Relaxed structures from a DFT study of one Nb atom on free-standing monolayer 1H-MoS2 with a 21.8° tilt boundary of pentagons and heptagons, with Mo-Mo bonds

They can include metastable forms and reference structures, such as a clean host or a free molecule. Learned potentials proposed many of the starting structures, and made any amorphous part.

A slab (Mo40NbS80, net moment 3 μB), relaxed in r2SCAN+rVV10:
121
Lattice="16.932 0 0 0 20.971 0 0 0 17" pbc="T T F"
S 13.274 9.443 6.54
S 13.274 11.516 6.54
S 3.677 1.434 6.577
S 12.109 1.438 6.575
S 0.51 2.32 6.617
S 9.015 2.292 6.613
S 11.456 4.432 6.648
S 8.44 5.481 6.637
S 5.449 6.462 6.645
S 2.387 7.423 6.62
S 10.844 7.43 6.607
S 4.814 9.429 6.569
S 10.362 10.48 6.628
S 4.817 11.526 6.57
S 2.388 13.535 6.621
S 10.845 13.529 6.608
S 5.45 14.494 6.646
S 8.441 15.479 6.637
S 11.457 16.527 6.649
S 0.51 18.638 6.618
S 9.015 18.667 6.614
S 3.677 19.523 6.577
S 12.109 19.52 6.576
S 6.101 3.314 6.665
S 14.546 3.349 6.651
S 2.995 4.422 6.654
S 16.93 5.469 6.663
S 13.932 6.508 6.662
S 7.867 8.709 6.69
S 16.355 8.686 6.685
S 1.89 10.479 6.652
S 7.869 12.252 6.689
S 16.356 12.272 6.686
S 13.933 14.451 6.662
S -0.001 15.489 6.664
S 2.996 16.535 6.655
S 6.101 17.644 6.665
S 14.546 17.609 6.651
S 6.606 20.964 6.684
S 15.071 20.964 6.703
Mo 1.933 1.217 8.149
Mo 1.933 19.741 8.149
Mo 10.407 1.162 8.185
Mo 7.257 1.823 8.191
Mo 15.684 1.868 8.191
Mo 4.266 3.099 8.198
Mo 12.728 3.107 8.19
Mo 1.187 4.076 8.217
Mo 9.626 4.095 8.192
Mo 6.67 5.083 8.199
Mo 15.136 5.098 8.205
Mo 3.619 6.116 8.212
Mo 12.081 6.135 8.199
Mo 0.607 7.205 8.218
Mo 9.058 7.207 8.2
Mo 6.076 8.184 8.206
Mo 14.59 8.249 8.21
Mo 3.001 9.062 8.214
Mo 11.463 9.07 8.204
Mo 0.11 10.479 8.215
Mo 8.616 10.482 8.203
Mo 3.002 11.895 8.214
Mo 11.464 11.889 8.204
Mo 14.59 12.71 8.21
Mo 6.078 12.771 8.206
Mo 0.608 13.753 8.218
Mo 9.059 13.753 8.2
Mo 3.62 14.842 8.212
Mo 12.082 14.824 8.2
Mo 6.67 15.875 8.199
Mo 15.137 15.86 8.206
Mo 1.188 16.882 8.218
Mo 9.626 16.864 8.193
Mo 4.267 17.858 8.198
Mo 12.728 17.852 8.191
Mo 7.257 19.134 8.191
Mo 15.684 19.09 8.192
Mo 10.407 19.798 8.185
Mo 4.7 20.965 8.197
Mo 13.141 20.965 8.19
S 6.111 3.31 9.725
S 14.537 3.337 9.734
S 11.454 4.424 9.737
S 13.924 6.502 9.748
S 7.871 8.706 9.716
S 16.35 8.687 9.743
S 7.874 12.255 9.718
S 16.35 12.271 9.744
S 13.924 14.457 9.749
S 11.455 16.535 9.738
S 6.111 17.648 9.726
S 14.537 17.622 9.735
S 6.611 20.965 9.696
S 15.067 20.965 9.683
S 3.673 1.44 9.842
S 12.104 1.437 9.799
S 0.496 2.218 9.81
S 9.018 2.286 9.764
S 3.006 4.415 9.759
S 8.445 5.475 9.755
S 16.919 5.467 9.764
S 5.458 6.458 9.765
S 2.392 7.422 9.81
S 10.842 7.425 9.794
S 4.822 9.429 9.85
S 1.891 10.479 9.779
S 10.36 10.479 9.779
S 4.824 11.526 9.85
S 2.393 13.535 9.81
S 10.844 13.534 9.794
S 5.46 14.498 9.765
S 8.445 15.485 9.756
S 16.92 15.491 9.765
S 3.007 16.542 9.76
S 0.496 18.74 9.81
S 9.018 18.673 9.765
S 3.673 19.518 9.842
S 12.104 19.522 9.8
S 13.268 9.442 9.876
S 13.268 11.516 9.876
Nb 1.685 20.964 10.46

A slab (Mo40NbS80, net moment 3 μB), relaxed in r2SCAN+rVV10:
121
Lattice="16.932 0 0 0 20.971 0 0 0 17" pbc="T T F"
S 2.398 7.432 6.842
S 4.838 9.435 6.784
S 13.264 9.449 6.767
S 4.838 11.533 6.785
S 13.264 11.522 6.767
S 2.398 13.538 6.843
S 3.598 1.427 6.892
S 12.169 1.423 6.919
S 9.026 2.251 6.924
S 0.495 2.416 6.926
S 6.093 3.278 6.943
S 2.999 4.429 6.915
S 11.47 4.405 6.944
S 8.45 5.449 6.9
S 16.915 5.516 6.917
S 5.469 6.449 6.881
S 13.921 6.519 6.916
S 10.845 7.417 6.852
S 7.883 8.7 6.918
S 16.346 8.708 6.905
S 1.902 10.486 6.862
S 10.362 10.486 6.856
S 7.885 12.273 6.918
S 16.346 12.264 6.905
S 10.846 13.555 6.854
S 5.47 14.52 6.883
S 13.921 14.452 6.918
S 8.449 15.523 6.901
S 16.915 15.454 6.918
S 3 16.541 6.916
S 11.47 16.566 6.945
S 6.093 17.692 6.944
S 0.495 18.554 6.926
S 9.026 18.72 6.924
S 3.597 19.543 6.893
S 12.168 19.548 6.92
S 6.527 -0.001 6.999
S 14.569 3.363 6.97
S 14.569 17.607 6.971
S 15.196 -0.001 7.154
Mo 3.635 6.138 8.445
Mo 9.061 7.201 8.443
Mo 0.61 7.255 8.448
Mo 6.09 8.185 8.429
Mo 14.584 8.277 8.444
Mo 3.019 9.075 8.425
Mo 11.458 9.075 8.437
Mo 0.117 10.486 8.43
Mo 8.619 10.487 8.429
Mo 3.02 11.896 8.426
Mo 11.458 11.896 8.438
Mo 14.584 12.693 8.445
Mo 6.091 12.782 8.429
Mo 0.61 13.716 8.449
Mo 9.061 13.771 8.444
Mo 3.635 14.832 8.446
Mo 4.601 0 8.512
Mo 13.197 0 8.548
Mo 10.434 1.164 8.515
Mo 1.808 1.313 8.505
Mo 7.238 1.809 8.491
Mo 4.252 3.097 8.477
Mo 12.76 3.118 8.511
Mo 9.627 4.08 8.477
Mo 1.183 4.169 8.492
Mo 6.669 5.069 8.456
Mo 15.131 5.152 8.488
Mo 12.079 6.144 8.463
Mo 12.079 14.827 8.464
Mo 15.131 15.818 8.489
Mo 6.669 15.902 8.457
Mo 1.183 16.802 8.494
Mo 9.628 16.891 8.478
Mo 4.252 17.874 8.477
Mo 12.76 17.853 8.512
Mo 7.238 19.161 8.491
Mo 1.807 19.659 8.505
Mo 10.433 19.807 8.516
Mo 15.733 1.991 8.586
Mo 15.732 18.98 8.587
S 7.874 8.713 9.945
S 7.876 12.259 9.946
S 6.543 0 9.999
S 6.094 3.309 10.006
S 11.452 4.445 10.023
S 3.029 4.474 10.018
S 8.439 5.479 10.014
S 16.919 5.574 10.031
S 5.47 6.475 10.001
S 13.913 6.558 10.011
S 10.834 7.441 10.041
S 2.408 7.457 10.033
S 16.349 8.728 9.972
S 1.907 10.485 9.988
S 10.354 10.485 10.01
S 16.349 12.242 9.973
S 2.409 13.514 10.034
S 10.834 13.53 10.042
S 13.913 14.412 10.012
S 5.47 14.493 10.002
S 16.919 15.396 10.032
S 8.439 15.492 10.015
S 3.03 16.497 10.019
S 11.452 16.526 10.024
S 6.093 17.662 10.007
S 15.134 0 10.123
S 3.578 1.479 10.1
S 12.132 1.454 10.13
S 9.009 2.286 10.063
S 14.532 3.441 10.081
S 4.835 9.437 10.066
S 13.258 9.45 10.113
S 4.837 11.531 10.067
S 13.258 11.52 10.114
S 14.532 17.529 10.082
S 9.009 18.685 10.064
S 3.577 19.493 10.1
S 12.131 19.518 10.131
Nb 0.579 0 10.233
S 0.5 2.518 10.211
S 0.5 18.453 10.212

A slab (Mo40NbS80, net moment 3 μB), relaxed in r2SCAN+rVV10:
121
Lattice="16.932 0 0 0 20.971 0 0 0 17" pbc="T T F"
S 3.875 1.442 6.832
S 13.27 9.45 6.825
S 13.271 11.519 6.825
S 3.875 19.53 6.831
S 12.029 1.461 6.899
S 9.019 2.37 6.903
S 14.438 3.449 6.88
S 11.428 4.469 6.948
S 8.442 5.531 6.938
S 5.429 6.488 6.939
S 2.368 7.413 6.907
S 10.839 7.454 6.903
S 4.79 9.435 6.857
S 1.873 10.485 6.934
S 10.356 10.485 6.924
S 4.792 11.532 6.858
S 10.841 13.517 6.902
S 2.369 13.557 6.906
S 5.431 14.481 6.938
S 8.443 15.44 6.936
S 11.429 16.502 6.946
S 14.438 17.522 6.877
S 9.019 18.601 6.901
S 12.029 19.511 6.898
S 6.809 0 7.012
S 14.933 0.001 6.978
S 0.51 2.071 6.998
S 6.154 3.392 6.952
S 2.995 4.391 6.958
S 16.926 5.405 6.962
S 13.919 6.542 6.959
S 7.85 8.729 6.985
S 16.355 8.677 6.974
S 7.853 12.244 6.984
S 16.356 12.293 6.972
S 13.92 14.429 6.957
S 16.927 15.566 6.96
S 2.997 16.579 6.956
S 6.154 17.579 6.95
S 0.51 18.899 6.997
Mo 4.91 0 8.503
Mo 13.021 0 8.5
Nb 16.921 0.001 8.501
Mo 2.315 1.185 8.504
Mo 10.312 1.182 8.501
Mo 7.321 1.924 8.502
Mo 15.424 2.078 8.501
Mo 4.36 3.137 8.503
Mo 12.674 3.138 8.501
Mo 1.187 4 8.502
Mo 9.616 4.139 8.501
Mo 6.68 5.142 8.501
Mo 15.095 5.113 8.501
Mo 3.597 6.112 8.502
Mo 12.069 6.165 8.501
Mo 0.593 7.175 8.501
Mo 9.057 7.246 8.501
Mo 6.054 8.205 8.501
Mo 14.587 8.273 8.5
Mo 2.974 9.063 8.501
Mo 11.465 9.084 8.5
Mo 0.102 10.486 8.5
Mo 8.608 10.488 8.5
Mo 2.976 11.907 8.5
Mo 11.466 11.887 8.499
Mo 14.587 12.698 8.499
Mo 6.056 12.762 8.499
Mo 9.058 13.727 8.499
Mo 0.594 13.796 8.499
Mo 12.07 14.807 8.498
Mo 3.598 14.858 8.499
Mo 6.681 15.829 8.499
Mo 15.095 15.858 8.499
Mo 9.617 16.832 8.499
Mo 1.188 16.971 8.5
Mo 4.36 17.833 8.501
Mo 12.674 17.833 8.499
Mo 15.424 18.893 8.5
Mo 7.321 19.046 8.5
Mo 2.315 19.786 8.503
Mo 10.311 19.79 8.5
S 6.811 -0.001 9.99
S 14.933 0 10.024
S 0.508 2.073 10.006
S 2.995 4.392 10.046
S 16.926 5.406 10.041
S 13.919 6.543 10.043
S 7.851 8.73 10.015
S 16.355 8.678 10.027
S 7.853 12.244 10.015
S 16.356 12.294 10.027
S 13.92 14.429 10.041
S 16.927 15.566 10.038
S 2.996 16.578 10.044
S 6.155 17.578 10.05
S 0.508 18.896 10.004
S 12.029 1.461 10.102
S 9.02 2.371 10.1
S 6.155 3.392 10.052
S 14.437 3.45 10.123
S 11.429 4.469 10.054
S 8.443 5.532 10.064
S 5.429 6.488 10.064
S 2.368 7.414 10.095
S 10.839 7.455 10.098
S 4.79 9.436 10.143
S 1.873 10.486 10.066
S 10.356 10.486 10.076
S 4.792 11.533 10.143
S 10.841 13.517 10.096
S 2.369 13.557 10.093
S 5.431 14.481 10.061
S 8.443 15.44 10.062
S 11.429 16.502 10.052
S 14.438 17.521 10.121
S 9.02 18.6 10.098
S 12.029 19.509 10.101
S 3.877 1.442 10.175
S 13.27 9.451 10.174
S 13.271 11.52 10.174
S 3.876 19.528 10.174

A slab (Mo40NbS80, net moment 3 μB), relaxed in r2SCAN+rVV10:
121
Lattice="16.932 0 0 0 20.971 0 0 0 17" pbc="T T F"
S 13.257 9.438 6.528
S 13.265 11.509 6.512
S 10.823 7.414 6.64
S 4.838 9.404 6.568
S 1.928 10.463 6.634
S 10.361 10.488 6.619
S 4.877 11.501 6.558
S 2.45 13.51 6.603
S 10.857 13.565 6.618
S 0.649 18.508 6.644
S 8.428 5.443 6.712
S 5.445 6.424 6.69
S 13.899 6.544 6.719
S 2.396 7.406 6.652
S 7.867 8.705 6.704
S 16.357 8.695 6.691
S 16.372 12.234 6.658
S 7.914 12.288 6.683
S 13.914 14.388 6.653
S 5.52 14.504 6.657
S 0.033 15.413 6.656
S 8.486 15.548 6.691
S 3.062 16.503 6.68
S 14.506 17.489 6.667
S 6.136 17.703 6.735
S 3.58 19.537 6.71
S 6.521 0.004 6.816
S 3.48 1.433 6.796
S 9.011 2.253 6.753
S 6.051 3.268 6.77
S 2.971 4.409 6.776
S 11.459 4.403 6.786
S 16.911 5.503 6.762
S 11.499 16.598 6.765
S 9.084 18.753 6.765
S 12.207 1.419 6.865
S 0.482 2.393 6.859
S 14.529 3.416 6.858
S 12.267 19.602 6.869
S 15.289 20.955 7.423
Mo 9.043 7.215 8.236
Mo 6.08 8.167 8.222
Mo 14.576 8.31 8.227
Mo 3.027 9.061 8.216
Mo 11.449 9.082 8.209
Mo 0.141 10.477 8.198
Mo 8.624 10.51 8.199
Mo 3.055 11.873 8.194
Mo 11.466 11.897 8.196
Mo 14.597 12.654 8.192
Mo 6.126 12.76 8.201
Mo 0.651 13.685 8.197
Mo 9.083 13.778 8.219
Mo 3.684 14.802 8.214
Mo 12.101 14.811 8.236
Mo 15.151 15.724 8.209
Mo 6.701 15.896 8.24
Mo 1.244 16.764 8.243
Mo 7.211 1.817 8.313
Mo 4.229 3.09 8.333
Mo 9.604 4.095 8.304
Mo 6.647 5.065 8.271
Mo 15.106 5.233 8.326
Mo 3.624 6.13 8.275
Mo 12.053 6.174 8.274
Mo 0.611 7.26 8.262
Mo 9.654 16.894 8.294
Mo 4.282 17.851 8.26
Mo 15.871 18.662 8.265
Mo 7.262 19.167 8.307
Mo 1.843 19.684 8.345
Mo 4.602 20.957 8.339
Mo 10.395 1.166 8.366
Mo 12.723 3.174 8.412
Mo 1.167 4.175 8.374
Mo 12.816 17.825 8.361
Mo 10.472 19.795 8.396
Mo 1.764 1.215 8.451
Mo 13.167 0.073 8.609
Mo 15.687 2.175 8.561
Nb 16.596 20.701 9.586
S 7.864 8.742 9.727
S 16.368 12.231 9.726
S 7.904 12.268 9.724
S 6.081 3.315 9.84
S 8.415 5.506 9.824
S 5.465 6.478 9.819
S 13.88 6.644 9.823
S 2.407 7.47 9.847
S 10.806 7.481 9.834
S 16.345 8.757 9.759
S 1.924 10.487 9.764
S 10.358 10.501 9.776
S 4.865 11.515 9.842
S 2.441 13.491 9.795
S 10.855 13.522 9.811
S 13.941 14.359 9.765
S 5.508 14.469 9.775
S 0.02 15.359 9.766
S 8.46 15.482 9.809
S 3.066 16.458 9.79
S 11.483 16.487 9.832
S 14.622 17.397 9.844
S 6.115 17.644 9.798
S 6.545 20.965 9.823
S 8.961 2.311 9.891
S 3.027 4.484 9.878
S 11.398 4.518 9.872
S 16.908 5.619 9.878
S 4.837 9.425 9.858
S 13.246 9.467 9.89
S 13.264 11.531 9.879
S 9.016 18.666 9.9
S 3.619 19.449 9.896
S 3.593 1.453 9.95
S 11.969 1.543 10.05
S 14.486 3.65 9.991
S 0.595 18.468 10.03
S 0.571 2.507 10.082
S 12.159 19.463 10.05
S 14.724 0.748 10.488
